Relaxed structures: Pbca ZnAs(010) on P3221 SiO2(10-10)

2 cells of ZnAs(010) on 3 of SiO2(10-10), with [100] along [0001]; the film is strained by −2.9% and −4.9% in the plane and +2.8% along its normal. The learned potential PET-MAD placed the film on the substrate, for up to three pairs of terminations. DFT then relaxed up to 6 Å on each side of the interface, with the rest of the substrate held and the rest of the film rigid, and the same atoms of each slab alone.

The interface (56 As, 90 O, 45 Si and 56 Zn atoms), relaxed in r2SCAN+rVV10:
247
Lattice="0 5.3827 0 -14.622 0 0 0 0 60.48" pbc="T T F"
O -13.638 3.945 7.361
O -8.764 3.945 7.361
O -3.89 3.945 7.361
O -11.87 0.761 7.599
O -6.996 0.761 7.599
O -2.122 0.761 7.599
Si -13.154 5.165 8.15
Si -8.28 5.165 8.15
Si -3.406 5.165 8.15
Si -10.784 1.584 8.368
Si -5.91 1.584 8.368
Si -1.036 1.584 8.368
O -14.216 1.032 8.456
O -9.342 1.032 8.456
O -4.468 1.032 8.456
O -11.064 2.802 9.312
O -6.19 2.802 9.312
O -1.316 2.802 9.312
O -12.652 4.863 9.714
O -7.778 4.863 9.714
O -2.904 4.863 9.714
Si -11.986 3.586 10.409
Si -7.112 3.586 10.409
Si -2.238 3.586 10.409
O -12.996 2.469 10.984
O -8.122 2.469 10.984
O -3.248 2.469 10.984
O -11.05 4.16 11.596
O -6.176 4.16 11.596
O -1.302 4.16 11.596
O -10.09 1.18 12.119
O -5.216 1.18 12.119
O -0.342 1.18 12.119
Si -13.493 1.802 12.364
Si -8.619 1.802 12.364
Si -3.745 1.802 12.364
Si -11.053 0 12.665
Si -6.179 0 12.665
Si -1.305 0 12.665
O -12.53 0.604 12.891
O -7.656 0.604 12.891
O -2.782 0.604 12.891
O -13.515 2.984 13.459
O -8.641 2.984 13.459
O -3.767 2.984 13.459
O -10.51 4.779 14.057
O -5.636 4.779 14.057
O -0.762 4.779 14.057
Si -14.449 3.588 14.625
Si -9.575 3.588 14.625
Si -4.701 3.588 14.625
O -10.51 2.398 15.193
O -5.636 2.398 15.193
O -0.762 2.398 15.193
O -13.515 4.193 15.791
O -8.641 4.193 15.791
O -3.767 4.193 15.791
O -12.53 1.19 16.36
O -7.656 1.19 16.36
O -2.782 1.19 16.36
Si -11.053 1.794 16.586
Si -6.179 1.794 16.586
Si -1.305 1.794 16.586
Si -13.49 0 16.886
Si -8.616 0 16.886
Si -3.742 0 16.886
O -10.093 0.604 17.112
O -5.219 0.604 17.112
O -0.345 0.604 17.112
O -11.078 2.984 17.68
O -6.204 2.984 17.68
O -1.33 2.984 17.68
O -12.947 4.779 18.278
O -8.073 4.779 18.278
O -3.199 4.779 18.278
Si -12.012 3.588 18.846
Si -7.138 3.588 18.846
Si -2.264 3.588 18.846
O -12.947 2.398 19.414
O -8.073 2.398 19.414
O -3.199 2.398 19.414
O -11.078 4.193 20.012
O -6.204 4.193 20.012
O -1.33 4.193 20.012
O -10.093 1.19 20.581
O -5.219 1.19 20.581
O -0.345 1.19 20.581
Si -13.49 1.794 20.807
Si -8.616 1.794 20.807
Si -3.742 1.794 20.807
Si -11.053 0 21.107
Si -6.179 0 21.107
Si -1.305 0 21.107
O -12.53 0.604 21.333
O -7.656 0.604 21.333
O -2.782 0.604 21.333
O -13.515 2.984 21.901
O -8.641 2.984 21.901
O -3.767 2.984 21.901
O -10.5 4.771 22.496
O -5.649 4.765 22.501
O -0.767 4.795 22.5
Si -14.471 3.583 23.04
Si -9.522 3.635 23.111
Si -4.706 3.576 23.058
O -0.816 2.386 23.528
O -5.609 2.343 23.593
O -10.413 2.517 23.876
O -13.503 4.164 24.181
O -3.783 4.152 24.238
O -8.556 4.344 24.205
O -12.424 1.116 24.812
O -2.8 1.129 24.757
O -7.6 1.317 24.922
Si -1.335 1.772 24.924
Si -6.075 1.82 25.041
Si -11.019 1.816 25.207
Si -3.718 5.322 25.348
Si -13.491 5.371 25.256
Si -8.524 0.074 25.381
O -0.344 0.601 25.408
O -5.188 0.586 25.599
O -9.992 0.659 25.71
O -1.374 2.978 25.982
O -5.941 3.084 26.056
O -11.255 2.904 26.4
O -13.112 4.701 26.663
O -3.175 4.693 26.728
O -7.889 4.79 26.728
Si -12.521 3.357 27.348
Si -2.148 3.54 27.291
Si -6.829 3.669 27.274
O -13.541 2.166 27.579
O -3.028 2.258 27.923
O -7.67 2.47 27.952
Zn -0.791 4.152 29.048
As -5.41 4.55 29.027
Zn -7.123 0.957 29.077
Zn -13.908 1.094 29.075
As -10.446 1.812 29.418
As -12.422 4.544 29.503
Zn -8.605 3.35 29.59
As -3.171 2.113 29.718
As -8.931 0.342 30.61
As -1.413 0.67 30.551
As -13.97 3.11 30.719
Zn -5.127 1.157 30.81
As -6.513 3.166 30.758
Zn -10.579 3.871 31.004
Zn -2.706 4.078 30.999
Zn -12.105 1.47 31.113
Zn -8.468 1.328 32.835
Zn -1.145 1.391 32.891
Zn -14.063 4.088 32.929
Zn -6.723 4.101 32.956
As -5.006 0.456 33.2
As -2.884 3.148 33.248
As -12.338 0.436 33.272
As -10.184 3.111 33.281
As -13.856 1.953 34.344
As -6.545 1.953 34.344
As -8.676 4.635 34.349
As -1.365 4.635 34.349
Zn -10.402 1.026 34.686
Zn -3.091 1.026 34.686
Zn -12.114 3.701 34.688
Zn -4.803 3.701 34.688
Zn -14.055 1.029 36.61
Zn -6.744 1.029 36.61
Zn -8.459 3.701 36.609
Zn -1.148 3.701 36.609
As -12.33 4.638 36.946
As -5.019 4.638 36.946
As -10.198 1.952 36.95
As -2.887 1.952 36.95
As -8.673 0.446 38.051
As -1.362 0.446 38.051
As -13.854 3.15 38.061
As -6.543 3.15 38.061
Zn -12.132 1.375 38.395
Zn -4.821 1.375 38.395
Zn -10.411 4.078 38.389
Zn -3.099 4.078 38.389
Zn -8.478 1.375 40.316
Zn -1.167 1.375 40.316
Zn -14.068 4.08 40.322
Zn -6.757 4.08 40.322
As -12.332 0.446 40.661
As -5.021 0.446 40.661
As -10.201 3.147 40.65
As -2.89 3.147 40.65
As -13.856 1.953 41.759
As -6.545 1.953 41.759
As -8.676 4.635 41.764
As -1.365 4.635 41.764
Zn -10.402 1.026 42.101
Zn -3.091 1.026 42.101
Zn -12.114 3.701 42.102
Zn -4.803 3.701 42.102
Zn -14.055 1.029 44.025
Zn -6.744 1.029 44.025
Zn -8.459 3.701 44.024
Zn -1.148 3.701 44.024
As -10.198 1.952 44.365
As -2.887 1.952 44.365
As -12.33 4.638 44.361
As -5.019 4.638 44.361
As -8.673 0.446 45.466
As -1.362 0.446 45.466
As -13.854 3.15 45.476
As -6.543 3.15 45.476
Zn -12.132 1.375 45.81
Zn -4.821 1.375 45.81
Zn -10.411 4.078 45.803
Zn -3.099 4.078 45.803
Zn -8.478 1.375 47.731
Zn -1.167 1.375 47.731
Zn -14.068 4.08 47.737
Zn -6.757 4.08 47.737
As -12.332 0.446 48.076
As -5.021 0.446 48.076
As -10.201 3.147 48.065
As -2.89 3.147 48.065
As -13.875 1.955 49.143
As -6.564 1.955 49.143
As -8.666 4.65 49.147
As -1.355 4.65 49.147
Zn -10.395 1.036 49.498
Zn -3.084 1.036 49.498
Zn -12.142 3.714 49.497
Zn -4.831 3.714 49.497
Zn -14.375 1.208 51.426
Zn -7.064 1.208 51.426
Zn -8.162 3.897 51.428
Zn -0.851 3.897 51.428
As -9.95 1.959 51.721
As -2.639 1.959 51.721
As -12.587 4.65 51.72
As -5.276 4.65 51.72
Zn -12.148 1.594 52.53
Zn -4.837 1.594 52.53
Zn -10.388 4.289 52.524
Zn -3.077 4.289 52.524
As -8.672 0.442 53.167
As -1.361 0.442 53.167
As -13.86 3.134 53.165
As -6.549 3.134 53.165

The strained slab of Pbca ZnAs(010) alone (56 As and 56 Zn atoms), relaxed in r2SCAN+rVV10:
112
Lattice="0 5.3827 0 -14.622 0 0 0 0 38.4" pbc="T T F"
As -13.852 0.221 7.227
As -6.541 0.221 7.227
As -8.732 2.909 7.226
As -1.421 2.909 7.226
Zn -12.159 1.787 7.837
Zn -4.848 1.787 7.837
Zn -10.429 4.473 7.834
Zn -3.118 4.473 7.834
As -9.979 1.376 8.678
As -2.668 1.377 8.678
As -12.608 4.072 8.684
As -5.297 4.072 8.684
Zn -14.411 2.12 8.949
Zn -7.1 2.12 8.949
Zn -8.176 4.811 8.941
Zn -0.865 4.812 8.941
Zn -10.423 2.309 10.904
Zn -3.112 2.31 10.904
Zn -12.168 5.013 10.909
Zn -4.857 5.013 10.909
As -8.699 4.079 11.243
As -1.388 4.079 11.243
As -13.894 1.389 11.252
As -6.583 1.389 11.252
As -10.227 0.195 12.339
As -2.916 0.195 12.339
As -12.358 2.896 12.334
As -5.047 2.896 12.334
Zn -8.501 1.968 12.676
Zn -1.19 1.968 12.676
Zn -14.1 4.644 12.678
Zn -6.789 4.644 12.678
Zn -12.159 1.971 14.6
Zn -4.848 1.971 14.6
Zn -10.444 4.644 14.599
Zn -3.133 4.644 14.599
As -13.884 0.198 14.936
As -6.573 0.198 14.936
As -8.705 2.895 14.94
As -1.394 2.895 14.94
As -10.23 1.388 16.041
As -2.919 1.388 16.041
As -12.36 4.092 16.051
As -5.049 4.092 16.051
Zn -14.082 2.318 16.385
Zn -6.771 2.318 16.385
Zn -8.492 5.02 16.379
Zn -1.181 5.02 16.379
Zn -10.425 2.318 18.306
Zn -3.114 2.318 18.306
Zn -12.146 5.023 18.312
Zn -4.835 5.023 18.312
As -8.702 4.09 18.64
As -1.391 4.09 18.64
As -13.882 1.388 18.651
As -6.571 1.388 18.651
As -12.358 2.896 19.749
As -5.047 2.896 19.749
As -10.227 0.195 19.754
As -2.916 0.195 19.754
Zn -8.501 1.968 20.091
Zn -1.19 1.968 20.091
Zn -14.1 4.644 20.092
Zn -6.789 4.644 20.092
Zn -12.159 1.971 22.015
Zn -4.848 1.971 22.015
Zn -10.444 4.644 22.014
Zn -3.133 4.644 22.014
As -13.884 0.198 22.351
As -6.573 0.198 22.351
As -8.705 2.895 22.355
As -1.394 2.895 22.355
As -10.23 1.388 23.456
As -2.919 1.388 23.456
As -12.36 4.092 23.466
As -5.049 4.092 23.466
Zn -14.082 2.318 23.8
Zn -6.771 2.318 23.8
Zn -8.492 5.02 23.793
Zn -1.181 5.02 23.793
Zn -10.425 2.318 25.721
Zn -3.114 2.318 25.721
Zn -12.146 5.023 25.727
Zn -4.835 5.023 25.727
As -13.882 1.388 26.066
As -6.571 1.388 26.066
As -8.702 4.09 26.055
As -1.391 4.09 26.055
As -10.237 0.209 27.137
As -2.926 0.209 27.137
As -12.339 2.898 27.133
As -5.028 2.898 27.133
Zn -8.508 1.978 27.488
Zn -1.197 1.978 27.488
Zn -14.071 4.656 27.487
Zn -6.76 4.656 27.487
Zn -11.838 2.15 29.416
Zn -4.527 2.15 29.416
Zn -10.741 4.839 29.418
Zn -3.43 4.839 29.418
As -13.627 0.209 29.71
As -6.316 0.209 29.71
As -8.953 2.901 29.712
As -1.642 2.901 29.712
Zn -14.066 2.536 30.52
Zn -6.755 2.536 30.52
Zn -8.515 5.231 30.514
Zn -1.204 5.231 30.514
As -10.23 1.385 31.157
As -2.919 1.385 31.157
As -12.354 4.077 31.155
As -5.043 4.077 31.155

The interface (56 As, 90 O, 45 Si and 56 Zn atoms), relaxed in r2SCAN+rVV10:
247
Lattice="0 5.3827 0 -14.622 0 0 0 0 60.48" pbc="T T F"
O -10.149 4.505 6.888
O -5.275 4.505 6.888
O -0.401 4.505 6.888
Si -9.779 3.753 8.139
Si -4.905 3.753 8.139
Si -0.031 3.753 8.139
O -10.487 2.419 8.681
O -5.613 2.419 8.681
O -0.739 2.419 8.681
O -13.547 4.196 9.235
O -8.673 4.196 9.235
O -3.799 4.196 9.235
O -12.494 1.178 9.825
O -7.62 1.178 9.825
O -2.746 1.178 9.825
Si -11.027 1.794 10.071
Si -6.153 1.794 10.071
Si -1.279 1.794 10.071
Si -13.462 5.38 10.347
Si -8.588 5.38 10.347
Si -3.714 5.38 10.347
O -10.067 0.599 10.577
O -5.193 0.599 10.577
O -0.319 0.599 10.577
O -11.06 2.972 11.173
O -6.186 2.972 11.173
O -1.312 2.972 11.173
O -12.926 4.76 11.73
O -8.052 4.76 11.73
O -3.178 4.76 11.73
Si -12.003 3.579 12.333
Si -7.129 3.579 12.333
Si -2.255 3.579 12.333
O -12.946 2.396 12.898
O -8.072 2.396 12.898
O -3.198 2.396 12.898
O -11.078 4.193 13.498
O -6.204 4.193 13.498
O -1.33 4.193 13.498
O -10.093 1.19 14.066
O -5.219 1.19 14.066
O -0.345 1.19 14.066
Si -13.49 1.794 14.292
Si -8.616 1.794 14.292
Si -3.742 1.794 14.292
Si -11.053 0 14.593
Si -6.179 0 14.593
Si -1.305 0 14.593
O -12.53 0.604 14.818
O -7.656 0.604 14.818
O -2.782 0.604 14.818
O -13.515 2.984 15.387
O -8.641 2.984 15.387
O -3.767 2.984 15.387
O -10.51 4.779 15.985
O -5.636 4.779 15.985
O -0.762 4.779 15.985
Si -14.449 3.588 16.553
Si -9.575 3.588 16.553
Si -4.701 3.588 16.553
O -10.51 2.398 17.121
O -5.636 2.398 17.121
O -0.762 2.398 17.121
O -13.515 4.193 17.719
O -8.641 4.193 17.719
O -3.767 4.193 17.719
O -12.53 1.19 18.288
O -7.656 1.19 18.288
O -2.782 1.19 18.288
Si -11.053 1.794 18.513
Si -6.179 1.794 18.513
Si -1.305 1.794 18.513
Si -13.49 0 18.814
Si -8.616 0 18.814
Si -3.742 0 18.814
O -10.093 0.604 19.039
O -5.219 0.604 19.039
O -0.345 0.604 19.039
O -11.078 2.984 19.608
O -6.204 2.984 19.608
O -1.33 2.984 19.608
O -12.947 4.779 20.206
O -8.073 4.779 20.206
O -3.199 4.779 20.206
Si -12.012 3.588 20.774
Si -7.138 3.588 20.774
Si -2.264 3.588 20.774
O -12.947 2.398 21.342
O -8.073 2.398 21.342
O -3.199 2.398 21.342
O -11.078 4.193 21.94
O -6.204 4.193 21.94
O -1.33 4.193 21.94
O -10.093 1.19 22.509
O -5.219 1.19 22.509
O -0.345 1.19 22.509
Si -13.49 1.794 22.734
Si -8.616 1.794 22.734
Si -3.742 1.794 22.734
Si -11.061 0.008 23.017
Si -6.167 5.381 23.04
Si -1.295 5.38 23.041
O -12.537 0.598 23.238
O -7.65 0.608 23.263
O -2.773 0.602 23.267
O -8.698 2.966 23.842
O -3.724 3.003 23.788
O -13.561 2.902 23.928
O -10.561 4.8 24.42
O -5.57 4.794 24.408
O -0.679 4.812 24.426
Si -4.64 3.595 24.974
Si -9.567 3.67 24.997
Si -14.485 3.577 25.075
O -5.638 2.42 25.466
O -0.94 2.539 25.688
O -10.502 2.578 25.746
O -8.528 4.435 25.961
O -3.591 4.116 26.093
O -13.509 4.081 26.303
O -12.522 1.097 26.756
O -2.932 1.199 26.893
O -7.624 1.434 26.885
Si -6.006 1.752 26.893
Si -11.083 1.823 27.04
Si -1.44 1.779 27.021
O -5.359 0.276 27.088
Si -8.532 0.126 27.176
O -0.493 0.478 27.205
Si -3.797 5.216 27.283
Si -13.589 5.38 27.27
O -10.066 0.615 27.436
O -5.466 2.712 28.049
O -11.274 2.803 28.307
O -1.196 2.757 28.304
As -7.902 4.066 28.88
Zn -3.465 4.564 29.523
Zn -10.185 3.851 29.639
As -13.624 0.112 29.739
Zn -5.059 1.971 29.699
Zn -11.865 1.792 29.934
As -1.494 2.951 30.075
As -6.653 0.171 30.287
As -3.027 1.315 31.02
As -12.223 4.064 31.088
As -9.8 1.694 31.251
As -5.225 3.922 31.266
Zn -1.148 5.159 31.285
Zn -14.038 2.315 31.354
Zn -8.728 4.972 31.51
Zn -7.305 2.238 31.638
Zn -3.112 2.318 33.313
Zn -12.108 5.032 33.338
Zn -10.434 2.314 33.436
Zn -4.824 4.999 33.401
As -1.369 4.094 33.611
As -13.86 1.381 33.663
As -6.539 1.365 33.787
As -8.675 4.066 33.773
As -10.204 0.186 34.819
As -2.893 0.186 34.819
As -12.335 2.887 34.814
As -5.024 2.887 34.814
Zn -8.477 1.959 35.156
Zn -1.166 1.959 35.156
Zn -14.077 4.635 35.157
Zn -6.766 4.635 35.157
Zn -12.136 1.962 37.08
Zn -4.824 1.962 37.08
Zn -10.421 4.635 37.079
Zn -3.11 4.635 37.079
As -13.861 0.189 37.416
As -6.55 0.189 37.416
As -8.682 2.886 37.42
As -1.371 2.886 37.42
As -10.207 1.379 38.521
As -2.896 1.379 38.521
As -12.337 4.083 38.531
As -5.026 4.083 38.531
Zn -14.059 2.309 38.865
Zn -6.748 2.309 38.865
Zn -8.469 5.011 38.858
Zn -1.158 5.011 38.858
Zn -10.402 2.309 40.786
Zn -3.091 2.309 40.786
Zn -12.123 5.014 40.792
Zn -4.812 5.014 40.792
As -13.859 1.379 41.131
As -6.548 1.379 41.131
As -8.679 4.081 41.12
As -1.368 4.081 41.12
As -10.204 0.186 42.233
As -2.893 0.186 42.233
As -12.335 2.887 42.229
As -5.024 2.887 42.229
Zn -8.477 1.959 42.571
Zn -1.166 1.959 42.571
Zn -14.077 4.635 42.572
Zn -6.766 4.635 42.572
Zn -12.136 1.962 44.494
Zn -4.824 1.962 44.494
Zn -10.421 4.635 44.494
Zn -3.11 4.635 44.494
As -13.861 0.189 44.831
As -6.55 0.189 44.831
As -8.682 2.886 44.835
As -1.371 2.886 44.835
As -10.207 1.379 45.936
As -2.896 1.379 45.936
As -12.337 4.083 45.945
As -5.026 4.083 45.945
Zn -14.059 2.309 46.279
Zn -6.748 2.309 46.279
Zn -8.469 5.011 46.273
Zn -1.158 5.011 46.273
Zn -10.402 2.309 48.201
Zn -3.091 2.309 48.201
Zn -12.123 5.014 48.207
Zn -4.812 5.014 48.207
As -13.859 1.379 48.545
As -6.548 1.379 48.545
As -8.679 4.081 48.535
As -1.368 4.081 48.535
As -10.214 0.201 49.616
As -2.903 0.201 49.616
As -12.316 2.889 49.613
As -5.005 2.889 49.613
Zn -8.485 1.969 49.968
Zn -1.174 1.969 49.968
Zn -14.048 4.647 49.967
Zn -6.737 4.647 49.967
Zn -11.815 2.141 51.896
Zn -4.504 2.141 51.896
Zn -10.718 4.83 51.898
Zn -3.406 4.83 51.898
As -13.604 0.2 52.19
As -6.293 0.2 52.19
As -8.93 2.892 52.191
As -1.619 2.892 52.191
Zn -14.043 2.527 53
Zn -6.732 2.527 53
Zn -8.491 5.222 52.993
Zn -1.18 5.222 52.993
As -10.207 1.376 53.636
As -2.896 1.376 53.636
As -12.33 4.068 53.634
As -5.019 4.068 53.634
